Relaxed structures from a DFT study of the etch step (*O)3GeF + H2O(g) → (*O)2GeF(OH) + *OH (H2O breaking the Ge-O back bond; Ge in place of the reacting Si atom) on α-cristobalite SiO2(101) with 4.9 single silanols per nm²

They can include metastable forms, forms that only their symmetry keeps from distorting, and reference structures, such as a clean host or a free molecule. Many lattices were held, and may come from another functional. Learned potentials proposed many of the starting structures, and made any amorphous part.

A slab (1 F, 1 Ge, 15 H, 63 O and 31 Si atoms), relaxed in r2SCAN+rVV10 with the first 40 atoms held:
111
Lattice="12.8567 0 0 -2.0524 12.6918 0 0 0 20" pbc="T T F"
H 7.08 2.814 6
H 3.353 5.987 6
H -0.375 9.16 6
H 8.755 12.333 6
H 1.73 0.184 6.474
H 10.859 3.357 6.474
H 7.132 6.53 6.474
H 3.405 9.703 6.474
O 5.86 1.102 7.332
O 2.133 4.275 7.332
O 11.262 7.448 7.332
O 7.535 10.621 7.332
Si 6.589 2.542 7.355
Si 2.862 5.715 7.355
Si -0.866 8.888 7.355
Si 8.264 12.061 7.355
Si 2.254 0.295 7.843
O 9.267 0.518 7.774
Si 11.383 3.467 7.843
O 5.539 3.691 7.774
Si 7.656 6.64 7.843
O 1.812 6.864 7.774
Si 3.929 9.813 7.843
O 10.941 10.037 7.774
O 0 2.816 7.898
O 9.129 5.989 7.898
O 5.402 9.162 7.898
O 1.675 12.335 7.898
Si 5.232 0.017 8.345
O 2.383 1.84 8.29
Si 1.505 3.19 8.345
O 11.512 5.013 8.29
Si 10.634 6.363 8.345
O 7.785 8.186 8.29
Si 6.907 9.536 8.345
O 4.058 11.358 8.29
O 7.806 2.577 8.414
O 4.078 5.75 8.414
O 0.351 8.923 8.414
O 9.481 12.096 8.414
Si 9.107 1.72 8.852
O 10.409 2.675 8.866
Si 5.378 4.892 8.854
O 6.68 5.848 8.864
Si 1.649 8.065 8.853
O 2.954 9.02 8.867
Si 10.779 11.238 8.851
O -0.772 12.19 8.866
O 5.253 0.629 9.841
O 1.542 3.856 9.812
O 10.664 7.024 9.814
O 6.912 10.156 9.836
O 5.196 4.303 10.348
O 1.435 7.496 10.349
O 10.555 10.671 10.346
O 8.928 1.15 10.358
O 0.137 2.164 11.217
O 9.144 5.409 11.204
Si 9.973 6.8 11.248
Si 4.532 0.422 11.267
Si 0.874 3.605 11.253
O 5.503 8.473 11.293
Si 6.253 9.906 11.287
O 1.714 11.687 11.272
O 3.498 1.634 11.537
O -0.176 4.787 11.578
O 8.981 8.028 11.577
O 5.183 11.09 11.588
Si 9.463 1.429 11.865
Si 5.674 4.496 11.887
Si 1.92 7.677 11.884
Si 11.057 10.87 11.873
O 10.921 0.791 12.107
O 7.156 3.898 12.123
O 3.388 7.05 12.085
O -0.341 10.206 12.059
O 9.593 3.007 12.178
Si 8.691 4.339 12.341
O 5.767 6.055 12.283
O 2.038 9.24 12.293
O -1.629 12.432 12.251
Si 12.473 1.134 12.362
O 2.03 3.654 12.388
O 11.127 6.777 12.382
Si 4.924 7.429 12.402
O 7.414 9.982 12.411
Si 1.189 10.61 12.369
O 5.633 0.528 12.46
Si 3.324 2.739 12.718
Si -0.413 5.904 12.732
O 4.632 3.681 12.822
O 0.864 6.893 12.83
Si 8.742 9.116 12.757
O 10.003 10.127 12.847
Ge 5.041 12.341 12.778
O 8.436 0.724 12.902
O -0.152 1.824 13.82
O 8.92 5.013 13.808
O 1.369 11.311 13.831
O 5.021 8.065 13.885
O 2.951 1.992 14.119
H 9.827 4.97 14.146
O -0.775 5.172 14.142
H 0.759 1.783 14.153
H 5.893 8.273 14.24
O 8.434 8.367 14.163
H 3.382 1.149 14.302
H -0.392 4.301 14.304
H 8.714 7.448 14.258
F 4.838 11.632 14.323
H 1.888 10.833 14.484

A slab (1 F, 1 Ge, 15 H, 63 O and 31 Si atoms), relaxed in r2SCAN+rVV10 with the first 40 atoms held:
111
Lattice="12.8567 0 0 -2.0524 12.6918 0 0 0 22.5" pbc="T T F"
H 7.08 2.814 6
H 3.353 5.987 6
H -0.375 9.16 6
H 8.755 12.333 6
H 1.73 0.184 6.474
H 10.859 3.357 6.474
H 7.132 6.53 6.474
H 3.405 9.703 6.474
O 5.86 1.102 7.332
O 2.133 4.275 7.332
O 11.262 7.448 7.332
O 7.535 10.621 7.332
Si 6.589 2.542 7.355
Si 2.862 5.715 7.355
Si -0.866 8.888 7.355
Si 8.264 12.061 7.355
Si 2.254 0.295 7.843
O 9.267 0.518 7.774
Si 11.383 3.467 7.843
O 5.539 3.691 7.774
Si 7.656 6.64 7.843
O 1.812 6.864 7.774
Si 3.929 9.813 7.843
O 10.941 10.037 7.774
O 0 2.816 7.898
O 9.129 5.989 7.898
O 5.402 9.162 7.898
O 1.675 12.335 7.898
Si 5.232 0.017 8.345
O 2.383 1.84 8.29
Si 1.505 3.19 8.345
O 11.512 5.013 8.29
Si 10.634 6.363 8.345
O 7.785 8.186 8.29
Si 6.907 9.536 8.345
O 4.058 11.358 8.29
O 7.806 2.577 8.414
O 4.078 5.75 8.414
O 0.351 8.923 8.414
O 9.481 12.096 8.414
Si 9.107 1.72 8.851
O 10.409 2.675 8.866
Si 5.378 4.892 8.854
O 6.68 5.848 8.864
Si 1.649 8.065 8.853
O 2.953 9.02 8.867
Si 10.778 11.238 8.851
O -0.772 12.19 8.866
O 5.255 0.626 9.842
O 1.545 3.856 9.812
O 10.666 7.025 9.814
O 6.911 10.161 9.833
O 5.198 4.3 10.347
O 10.553 10.669 10.345
O 8.928 1.15 10.357
O 1.439 7.498 10.352
O 0.146 2.161 11.216
O 9.155 5.407 11.206
Si 4.539 0.421 11.271
Si 0.881 3.603 11.254
Si 9.98 6.8 11.25
O 5.512 8.475 11.291
Si 6.257 9.91 11.286
O 1.717 11.688 11.278
O 3.505 1.634 11.54
O -0.171 4.784 11.581
O 8.986 8.026 11.583
O 5.184 11.09 11.592
Si 9.469 1.426 11.862
Si 5.682 4.494 11.884
Si 1.928 7.677 11.886
Si 11.061 10.866 11.869
O -0.338 10.199 12.048
O 10.928 0.786 12.097
O 7.164 3.895 12.117
O 3.398 7.053 12.083
O 9.602 3.003 12.177
O -1.621 12.428 12.247
Si 8.7 4.335 12.34
O 5.777 6.054 12.275
O 2.041 9.239 12.3
Si 12.479 1.129 12.358
O 2.037 3.655 12.387
O 11.138 6.779 12.381
Si 4.936 7.428 12.399
O 7.423 9.99 12.403
Si 1.189 10.608 12.369
O 5.64 0.528 12.464
Si 3.332 2.741 12.719
Si -0.405 5.903 12.733
O 4.641 3.683 12.822
O 0.876 6.888 12.833
Si 8.744 9.12 12.757
Ge 5.046 12.339 12.786
O 8.443 0.721 12.901
O 10.011 10.124 12.85
O -0.149 1.816 13.818
O 8.924 5.006 13.808
O 1.361 11.315 13.829
O 5.042 8.059 13.883
O 2.958 1.998 14.121
H 9.831 4.964 14.148
O -0.769 5.173 14.143
H 0.76 1.778 14.153
H 5.918 8.256 14.237
O 8.418 8.376 14.163
H 3.4 1.162 14.312
H -0.387 4.302 14.306
H 8.72 7.467 14.274
F 4.851 11.63 14.33
H 1.805 10.809 14.515

A slab (1 F, 1 Ge, 17 H, 64 O and 31 Si atoms), relaxed in r2SCAN+rVV10 with the first 40 atoms held:
114
Lattice="12.8567 0 0 -2.0524 12.6918 0 0 0 22.5" pbc="T T F"
H 7.08 2.814 6
H 3.353 5.987 6
H -0.375 9.16 6
H 8.755 12.333 6
H 1.73 0.184 6.474
H 10.859 3.357 6.474
H 7.132 6.53 6.474
H 3.405 9.703 6.474
O 5.86 1.102 7.332
O 2.133 4.275 7.332
O 11.262 7.448 7.332
O 7.535 10.621 7.332
Si 6.589 2.542 7.355
Si 2.862 5.715 7.355
Si -0.866 8.888 7.355
Si 8.264 12.061 7.355
Si 2.254 0.295 7.843
O 9.267 0.518 7.774
Si 11.383 3.467 7.843
O 5.539 3.691 7.774
Si 7.656 6.64 7.843
O 1.812 6.864 7.774
Si 3.929 9.813 7.843
O 10.941 10.037 7.774
O 0 2.816 7.898
O 9.129 5.989 7.898
O 5.402 9.162 7.898
O 1.675 12.335 7.898
Si 5.232 0.017 8.345
O 2.383 1.84 8.29
Si 1.505 3.19 8.345
O 11.512 5.013 8.29
Si 10.634 6.363 8.345
O 7.785 8.186 8.29
Si 6.907 9.536 8.345
O 4.058 11.358 8.29
O 7.806 2.577 8.414
O 4.078 5.75 8.414
O 0.351 8.923 8.414
O 9.481 12.096 8.414
Si 5.38 4.893 8.849
Si 1.647 8.064 8.844
Si 10.776 11.238 8.848
Si 9.107 1.719 8.852
O 10.409 2.677 8.863
O 6.681 5.851 8.865
O 2.952 9.017 8.871
O -0.77 12.185 8.869
O 1.561 3.843 9.818
O 10.689 7.011 9.818
O 6.899 10.184 9.833
O 5.253 0.593 9.857
O 8.926 1.135 10.339
O 5.201 4.316 10.346
O 1.409 7.458 10.323
O 10.544 10.656 10.338
O 0.244 2.06 11.198
O 9.266 5.283 11.181
O 5.506 8.488 11.222
Si 4.595 0.379 11.315
Si 0.924 3.527 11.26
Si 10.031 6.707 11.253
Si 6.274 9.932 11.305
O 1.764 11.637 11.331
O 3.555 1.596 11.584
O -0.163 4.67 11.614
O 8.995 7.889 11.609
Si 1.932 7.601 11.841
O 5.266 11.091 11.771
Si 9.475 1.312 11.855
Si 5.724 4.495 11.868
Si 11.055 10.796 11.862
O 10.976 0.721 11.997
O 3.42 6.996 11.983
O -0.34 10.112 12.014
O 7.199 3.889 12.076
O 9.602 2.889 12.231
Si 12.505 1.056 12.33
Si 8.75 4.249 12.328
O 5.824 6.064 12.271
Si 4.945 7.412 12.289
O 2.048 9.161 12.268
Si 1.181 10.522 12.333
O -1.603 12.339 12.302
O 2.075 3.597 12.397
O 11.195 6.711 12.379
O 7.458 9.867 12.408
O 5.659 0.463 12.52
Si 3.397 2.728 12.738
Si -0.367 5.813 12.744
O 4.688 3.697 12.816
O 0.926 6.79 12.814
Si 8.769 9 12.765
O 10.039 10.008 12.841
O 8.529 0.526 12.858
Ge 5.009 12.273 13.098
O -0.165 1.77 13.788
O 8.947 4.973 13.78
O 4.984 8.114 13.775
H 4.232 9.747 13.776
O 1.35 11.134 13.857
O 4.061 10.683 14.02
H 0.727 1.72 14.16
O 3.07 2.054 14.184
H 9.832 4.892 14.165
O -0.713 5.116 14.174
H 5.851 8.178 14.2
O 8.469 8.267 14.184
H 3.108 10.824 14.194
H -0.387 4.217 14.308
H 8.719 7.337 14.256
H 0.719 10.833 14.519
H 3.758 1.504 14.573
F 7.03 0.074 14.77

A slab (1 F, 1 Ge, 17 H, 64 O and 31 Si atoms), relaxed in r2SCAN+rVV10 with the first 40 atoms held:
114
Lattice="12.8567 0 0 -2.0524 12.6918 0 0 0 22.5" pbc="T T F"
H 7.08 2.814 6
H 3.353 5.987 6
H -0.375 9.16 6
H 8.755 12.333 6
H 1.73 0.184 6.474
H 10.859 3.357 6.474
H 7.132 6.53 6.474
H 3.405 9.703 6.474
O 5.86 1.102 7.332
O 2.133 4.275 7.332
O 11.262 7.448 7.332
O 7.535 10.621 7.332
Si 6.589 2.542 7.355
Si 2.862 5.715 7.355
Si -0.866 8.888 7.355
Si 8.264 12.061 7.355
Si 2.254 0.295 7.843
O 9.267 0.518 7.774
Si 11.383 3.467 7.843
O 5.539 3.691 7.774
Si 7.656 6.64 7.843
O 1.812 6.864 7.774
Si 3.929 9.813 7.843
O 10.941 10.037 7.774
O 0 2.816 7.898
O 9.129 5.989 7.898
O 5.402 9.162 7.898
O 1.675 12.335 7.898
Si 5.232 0.017 8.345
O 2.383 1.84 8.29
Si 1.505 3.19 8.345
O 11.512 5.013 8.29
Si 10.634 6.363 8.345
O 7.785 8.186 8.29
Si 6.907 9.536 8.345
O 4.058 11.358 8.29
O 7.806 2.577 8.414
O 4.078 5.75 8.414
O 0.351 8.923 8.414
O 9.481 12.096 8.414
Si 1.649 8.064 8.847
Si 9.103 1.716 8.86
O 10.408 2.671 8.865
Si 5.381 4.894 8.851
O 6.682 5.848 8.863
O 2.952 9.02 8.868
Si 10.782 11.239 8.852
O -0.771 12.194 8.868
O 5.214 0.652 9.83
O 1.538 3.853 9.813
O 10.67 7.014 9.819
O 6.912 10.188 9.82
O 5.211 4.311 10.349
O 1.434 7.471 10.333
O 8.906 1.157 10.37
O 10.61 10.664 10.353
O 0.09 2.179 11.207
Si 0.844 3.61 11.241
O 9.16 5.407 11.233
O 5.64 8.363 11.223
Si 4.547 0.534 11.285
Si 9.991 6.798 11.26
Si 6.263 9.867 11.26
O 3.407 1.673 11.502
O 1.857 11.75 11.463
O -0.194 4.806 11.552
O 9.004 8.028 11.586
O 5.095 10.942 11.577
Si 9.444 1.41 11.877
Si 5.693 4.48 11.887
Si 1.956 7.656 11.852
Si 11.091 10.887 11.883
O 3.436 7.042 12.02
O 10.902 0.759 12.093
O 7.169 3.862 12.126
O -0.287 10.269 12.129
O 9.604 2.992 12.179
O 2.068 9.222 12.24
O -1.627 12.454 12.248
Si 12.443 1.138 12.349
O 5.803 6.021 12.336
O 5.648 0.914 12.399
O 1.976 3.66 12.399
Si 8.703 4.322 12.352
O 11.155 6.797 12.39
Si 4.976 7.407 12.353
O 7.432 9.98 12.38
Si 1.263 10.604 12.427
H 4.761 10.846 12.49
Si 3.297 2.775 12.7
Si -0.388 5.912 12.723
Si 8.757 9.132 12.748
O 4.615 3.697 12.801
O 0.909 6.88 12.818
O 10.035 10.129 12.846
O 8.482 0.693 12.965
Ge 6.876 0.496 13.53
O -0.193 1.828 13.812
O 8.916 4.979 13.828
O 5.029 8.128 13.805
O 1.538 11.17 13.946
O 2.984 2.073 14.138
O -0.733 5.175 14.135
H 0.699 1.75 14.178
H 9.819 4.935 14.174
H 5.896 8.333 14.175
O 8.447 8.402 14.167
O 4.543 11.573 14.153
H -0.353 4.3 14.282
H 8.73 7.487 14.275
H 3.592 11.441 14.321
H 3.735 1.802 14.674
H 1.148 10.67 14.67
F 6.618 1.608 14.818

A slab (1 F, 1 Ge, 17 H, 64 O and 31 Si atoms), relaxed in r2SCAN+rVV10 with the first 40 atoms held:
114
Lattice="12.8567 0 0 -2.0524 12.6918 0 0 0 22.5" pbc="T T F"
H 7.08 2.814 6
H 3.353 5.987 6
H -0.375 9.16 6
H 8.755 12.333 6
H 1.73 0.184 6.474
H 10.859 3.357 6.474
H 7.132 6.53 6.474
H 3.405 9.703 6.474
O 5.86 1.102 7.332
O 2.133 4.275 7.332
O 11.262 7.448 7.332
O 7.535 10.621 7.332
Si 6.589 2.542 7.355
Si 2.862 5.715 7.355
Si -0.866 8.888 7.355
Si 8.264 12.061 7.355
Si 2.254 0.295 7.843
O 9.267 0.518 7.774
Si 11.383 3.467 7.843
O 5.539 3.691 7.774
Si 7.656 6.64 7.843
O 1.812 6.864 7.774
Si 3.929 9.813 7.843
O 10.941 10.037 7.774
O 0 2.816 7.898
O 9.129 5.989 7.898
O 5.402 9.162 7.898
O 1.675 12.335 7.898
Si 5.232 0.017 8.345
O 2.383 1.84 8.29
Si 1.505 3.19 8.345
O 11.512 5.013 8.29
Si 10.634 6.363 8.345
O 7.785 8.186 8.29
Si 6.907 9.536 8.345
O 4.058 11.358 8.29
O 7.806 2.577 8.414
O 4.078 5.75 8.414
O 0.351 8.923 8.414
O 9.481 12.096 8.414
Si 9.107 1.721 8.848
O 10.409 2.676 8.865
Si 5.378 4.892 8.855
O 6.679 5.849 8.864
Si 1.648 8.065 8.851
O 2.956 9.017 8.868
Si 10.778 11.237 8.853
O -0.773 12.19 8.865
O 5.265 0.622 9.845
O 1.55 3.86 9.81
O 10.668 7.026 9.813
O 6.907 10.155 9.837
O 1.427 7.484 10.341
O 10.551 10.672 10.347
O 8.932 1.146 10.352
O 5.198 4.313 10.355
O 0.164 2.155 11.21
O 9.14 5.42 11.202
Si 9.98 6.803 11.249
Si 4.544 0.402 11.272
Si 0.892 3.6 11.255
O 5.521 8.467 11.31
Si 6.266 9.904 11.294
O 1.728 11.671 11.27
O 3.514 1.619 11.539
O -0.164 4.775 11.587
O 8.994 8.034 11.583
O 5.188 11.077 11.613
Si 9.488 1.441 11.847
Si 5.679 4.487 11.894
Si 1.914 7.673 11.873
Si 11.075 10.862 11.869
O -0.328 10.191 12.032
O 10.94 0.793 12.085
O 7.166 3.898 12.12
O 3.387 7.04 12.062
O 9.616 3.018 12.151
O -1.611 12.425 12.249
Si 8.703 4.34 12.334
O 5.765 6.046 12.312
O 2.049 9.23 12.277
Si 12.493 1.127 12.354
O 2.052 3.646 12.385
O 11.136 6.769 12.38
Si 4.916 7.415 12.392
O 7.431 9.993 12.409
Si 1.197 10.605 12.384
O 5.646 0.512 12.47
Si 3.336 2.718 12.722
Si -0.405 5.896 12.735
O 4.645 3.663 12.828
O 0.873 6.884 12.83
Si 8.755 9.124 12.761
Ge 5.071 12.359 12.771
O 8.457 0.749 12.889
O 10.022 10.124 12.855
O -0.144 1.822 13.81
O 8.934 4.999 13.806
O 1.376 11.271 13.842
O 4.982 8.066 13.887
O 2.96 1.966 14.117
H 9.842 4.955 14.144
O -0.772 5.166 14.144
H 0.761 1.773 14.159
O 8.411 8.377 14.162
H 3.341 1.091 14.274
H -0.391 4.294 14.308
H 8.765 7.491 14.302
H 5.861 8.208 14.264
F 4.969 11.686 14.352
H 1.931 10.736 14.474
H 3.476 9.141 14.859
O 3.066 9.871 15.35
H 3.781 10.519 15.403

A slab (1 F, 1 Ge, 17 H, 64 O and 31 Si atoms), relaxed in r2SCAN+rVV10 with the first 40 atoms held:
114
Lattice="12.8567 0 0 -2.0524 12.6918 0 0 0 22.5" pbc="T T F"
H 7.08 2.814 6
H 3.353 5.987 6
H -0.375 9.16 6
H 8.755 12.333 6
H 1.73 0.184 6.474
H 10.859 3.357 6.474
H 7.132 6.53 6.474
H 3.405 9.703 6.474
O 5.86 1.102 7.332
O 2.133 4.275 7.332
O 11.262 7.448 7.332
O 7.535 10.621 7.332
Si 6.589 2.542 7.355
Si 2.862 5.715 7.355
Si -0.866 8.888 7.355
Si 8.264 12.061 7.355
Si 2.254 0.295 7.843
O 9.267 0.518 7.774
Si 11.383 3.467 7.843
O 5.539 3.691 7.774
Si 7.656 6.64 7.843
O 1.812 6.864 7.774
Si 3.929 9.813 7.843
O 10.941 10.037 7.774
O 0 2.816 7.898
O 9.129 5.989 7.898
O 5.402 9.162 7.898
O 1.675 12.335 7.898
Si 5.232 0.017 8.345
O 2.383 1.84 8.29
Si 1.505 3.19 8.345
O 11.512 5.013 8.29
Si 10.634 6.363 8.345
O 7.785 8.186 8.29
Si 6.907 9.536 8.345
O 4.058 11.358 8.29
O 7.806 2.577 8.414
O 4.078 5.75 8.414
O 0.351 8.923 8.414
O 9.481 12.096 8.414
Si 9.107 1.72 8.851
O 10.408 2.675 8.865
Si 5.378 4.893 8.855
O 6.68 5.849 8.864
Si 1.649 8.064 8.851
O 2.955 9.018 8.867
Si 10.778 11.238 8.853
O -0.773 12.191 8.865
O 5.257 0.628 9.842
O 1.546 3.858 9.812
O 10.663 7.025 9.815
O 6.915 10.162 9.831
O 1.441 7.471 10.339
O 10.557 10.672 10.349
O 8.926 1.15 10.357
O 5.196 4.32 10.357
O 0.134 2.176 11.217
O 9.136 5.423 11.212
Si 9.971 6.81 11.25
Si 4.533 0.429 11.27
Si 0.878 3.613 11.254
O 5.496 8.488 11.289
Si 6.248 9.924 11.278
O 1.693 11.711 11.276
O 3.515 1.659 11.529
O -0.166 4.803 11.575
O 8.984 8.043 11.577
O 5.178 11.107 11.567
Si 9.462 1.436 11.862
Si 5.67 4.511 11.896
Si 1.912 7.691 11.872
Si 11.063 10.875 11.876
O 10.919 0.8 12.104
O 7.152 3.916 12.134
O 3.382 7.066 12.11
O -0.34 10.212 12.069
O 9.589 3.015 12.168
O 2.042 9.256 12.233
O -1.63 12.441 12.245
Si 8.691 4.347 12.346
O 5.762 6.073 12.301
Si 12.472 1.142 12.36
O 2.031 3.661 12.39
O 11.126 6.784 12.384
Si 4.92 7.445 12.392
O 7.408 10.001 12.401
Si 1.193 10.627 12.386
O 5.635 0.533 12.465
Si 3.328 2.746 12.721
Si -0.409 5.915 12.73
O 4.626 3.704 12.834
O 0.86 6.916 12.832
Si 8.734 9.136 12.751
Ge 5.042 12.345 12.776
O 8.433 0.734 12.899
O 10 10.138 12.851
O -0.153 1.832 13.818
O 8.927 5.01 13.816
O 1.416 11.27 13.848
O 5.04 8.111 13.88
O 2.957 1.989 14.115
O -0.759 5.178 14.14
O 8.38 8.386 14.149
H 0.754 1.78 14.158
H 9.834 4.962 14.154
H 5.935 8.268 14.214
H 3.387 1.145 14.3
H -0.389 4.299 14.288
H 8.739 7.503 14.292
F 4.886 11.587 14.301
H 1.952 10.711 14.468
H 3.688 9.272 14.82
O 2.923 9.606 15.318
H 2.477 8.815 15.637

A slab (1 F, 1 Ge, 17 H, 64 O and 31 Si atoms), relaxed in r2SCAN+rVV10 with the first 40 atoms held:
114
Lattice="12.8567 0 0 -2.0524 12.6918 0 0 0 22.5" pbc="T T F"
H 7.08 2.814 6
H 3.353 5.987 6
H -0.375 9.16 6
H 8.755 12.333 6
H 1.73 0.184 6.474
H 10.859 3.357 6.474
H 7.132 6.53 6.474
H 3.405 9.703 6.474
O 5.86 1.102 7.332
O 2.133 4.275 7.332
O 11.262 7.448 7.332
O 7.535 10.621 7.332
Si 6.589 2.542 7.355
Si 2.862 5.715 7.355
Si -0.866 8.888 7.355
Si 8.264 12.061 7.355
Si 2.254 0.295 7.843
O 9.267 0.518 7.774
Si 11.383 3.467 7.843
O 5.539 3.691 7.774
Si 7.656 6.64 7.843
O 1.812 6.864 7.774
Si 3.929 9.813 7.843
O 10.941 10.037 7.774
O 0 2.816 7.898
O 9.129 5.989 7.898
O 5.402 9.162 7.898
O 1.675 12.335 7.898
Si 5.232 0.017 8.345
O 2.383 1.84 8.29
Si 1.505 3.19 8.345
O 11.512 5.013 8.29
Si 10.634 6.363 8.345
O 7.785 8.186 8.29
Si 6.907 9.536 8.345
O 4.058 11.358 8.29
O 7.806 2.577 8.414
O 4.078 5.75 8.414
O 0.351 8.923 8.414
O 9.481 12.096 8.414
Si 1.65 8.063 8.85
Si 10.777 11.238 8.848
Si 9.109 1.72 8.853
O 10.409 2.676 8.865
Si 5.379 4.892 8.854
O 6.679 5.85 8.863
O 2.951 9.023 8.868
O -0.77 12.186 8.869
O 1.55 3.88 9.797
O 10.68 7.034 9.809
O 6.913 10.171 9.831
O 5.217 0.613 9.852
O 5.209 4.295 10.346
O 1.45 7.463 10.336
O 10.536 10.663 10.336
O 8.953 1.15 10.363
O 0.233 2.15 11.218
Si 0.915 3.618 11.249
O 9.18 5.409 11.196
Si 10.002 6.801 11.248
Si 4.567 0.468 11.323
O 5.52 8.495 11.291
Si 6.279 9.92 11.292
O 1.769 11.726 11.442
O 3.539 1.675 11.618
O -0.173 4.768 11.58
O 9.006 8.023 11.585
O 5.215 11.102 11.627
Si 11.079 10.847 11.847
Si 9.536 1.435 11.855
Si 5.717 4.505 11.873
Si 1.956 7.645 11.863
O -0.325 10.149 11.975
O 10.999 0.805 12.076
O 7.197 3.891 12.095
O 3.431 7.032 12.062
O 9.647 3.013 12.165
O 5.837 6.072 12.235
O 2.063 9.213 12.247
O -1.572 12.402 12.229
Si 8.729 4.334 12.327
O 5.732 0.606 12.449
Si 12.555 1.12 12.355
O 2.08 3.728 12.359
O 11.162 6.781 12.377
Si 4.964 7.423 12.385
O 7.455 9.993 12.401
Si 1.184 10.554 12.38
Si -0.386 5.894 12.727
Si 3.353 2.813 12.778
O 4.684 3.733 12.845
O 0.904 6.869 12.821
Si 8.77 9.116 12.759
Ge 5.109 12.384 12.784
O 8.537 0.72 12.915
O 10.045 10.113 12.853
O -0.064 1.788 13.817
O 8.947 5.004 13.798
O 5.066 8.034 13.878
O 1.261 11.109 13.92
H 0.857 1.799 14.135
H 9.851 4.955 14.144
O -0.755 5.183 14.146
O 2.935 2.177 14.196
H 5.943 8.207 14.241
O 8.445 8.373 14.165
H 8.737 7.458 14.268
H -0.326 4.344 14.351
F 4.874 11.753 14.364
H 0.959 10.504 14.605
H 3.566 1.596 14.703
H 2.164 12.355 14.891
O 4.437 0.429 15.452
H 5.4 0.441 15.484

A slab (1 F, 1 Ge, 17 H, 64 O and 31 Si atoms), relaxed in r2SCAN+rVV10 with the first 40 atoms held:
114
Lattice="12.8567 0 0 -2.0524 12.6918 0 0 0 22.5" pbc="T T F"
H 7.08 2.814 6
H 3.353 5.987 6
H -0.375 9.16 6
H 8.755 12.333 6
H 1.73 0.184 6.474
H 10.859 3.357 6.474
H 7.132 6.53 6.474
H 3.405 9.703 6.474
O 5.86 1.102 7.332
O 2.133 4.275 7.332
O 11.262 7.448 7.332
O 7.535 10.621 7.332
Si 6.589 2.542 7.355
Si 2.862 5.715 7.355
Si -0.866 8.888 7.355
Si 8.264 12.061 7.355
Si 2.254 0.295 7.843
O 9.267 0.518 7.774
Si 11.383 3.467 7.843
O 5.539 3.691 7.774
Si 7.656 6.64 7.843
O 1.812 6.864 7.774
Si 3.929 9.813 7.843
O 10.941 10.037 7.774
O 0 2.816 7.898
O 9.129 5.989 7.898
O 5.402 9.162 7.898
O 1.675 12.335 7.898
Si 5.232 0.017 8.345
O 2.383 1.84 8.29
Si 1.505 3.19 8.345
O 11.512 5.013 8.29
Si 10.634 6.363 8.345
O 7.785 8.186 8.29
Si 6.907 9.536 8.345
O 4.058 11.358 8.29
O 7.806 2.577 8.414
O 4.078 5.75 8.414
O 0.351 8.923 8.414
O 9.481 12.096 8.414
Si 9.108 1.721 8.848
O 10.409 2.676 8.865
Si 5.378 4.892 8.856
O 6.679 5.849 8.864
Si 1.648 8.065 8.851
O 2.955 9.017 8.868
Si 10.778 11.237 8.853
O -0.773 12.19 8.865
O 5.264 0.621 9.845
O 1.549 3.858 9.811
O 10.669 7.025 9.813
O 6.905 10.156 9.837
O 1.429 7.48 10.34
O 10.549 10.673 10.348
O 8.932 1.147 10.351
O 5.198 4.313 10.355
O 0.158 2.154 11.208
O 9.137 5.418 11.2
Si 9.978 6.801 11.248
Si 4.54 0.403 11.27
Si 0.888 3.598 11.254
O 5.516 8.465 11.302
Si 6.261 9.903 11.292
O 1.72 11.674 11.267
O 3.512 1.622 11.535
O -0.168 4.774 11.584
O 8.992 8.033 11.579
O 5.182 11.075 11.614
Si 9.481 1.439 11.85
Si 5.676 4.488 11.895
Si 1.911 7.672 11.873
Si 11.07 10.863 11.872
O -0.332 10.194 12.036
O 10.934 0.794 12.091
O 7.163 3.899 12.124
O 3.383 7.04 12.071
O 9.61 3.017 12.154
Si 8.7 4.341 12.335
O 5.762 6.047 12.313
O 2.045 9.23 12.271
O -1.619 12.425 12.253
Si 12.487 1.129 12.355
O 2.046 3.644 12.386
O 11.131 6.766 12.381
Si 4.914 7.417 12.39
O 7.425 9.988 12.408
Si 1.194 10.606 12.382
O 5.64 0.511 12.47
Si 3.333 2.718 12.721
Si -0.408 5.893 12.734
O 4.641 3.664 12.828
O 0.867 6.884 12.828
Si 8.751 9.121 12.758
Ge 5.063 12.354 12.775
O 8.448 0.746 12.888
O 10.016 10.123 12.854
O -0.146 1.828 13.81
O 8.934 5.003 13.805
O 1.382 11.268 13.841
O 4.991 8.075 13.882
O 2.959 1.961 14.114
H 9.842 4.959 14.14
O -0.772 5.161 14.143
H 0.76 1.782 14.154
H 5.874 8.22 14.248
O 8.408 8.37 14.157
H 3.338 1.084 14.266
H -0.399 4.284 14.296
H 8.754 7.479 14.29
F 4.958 11.685 14.356
H 1.938 10.728 14.466
H 3.518 9.155 14.831
O 3.057 9.839 15.344
H 3.746 10.5 15.487
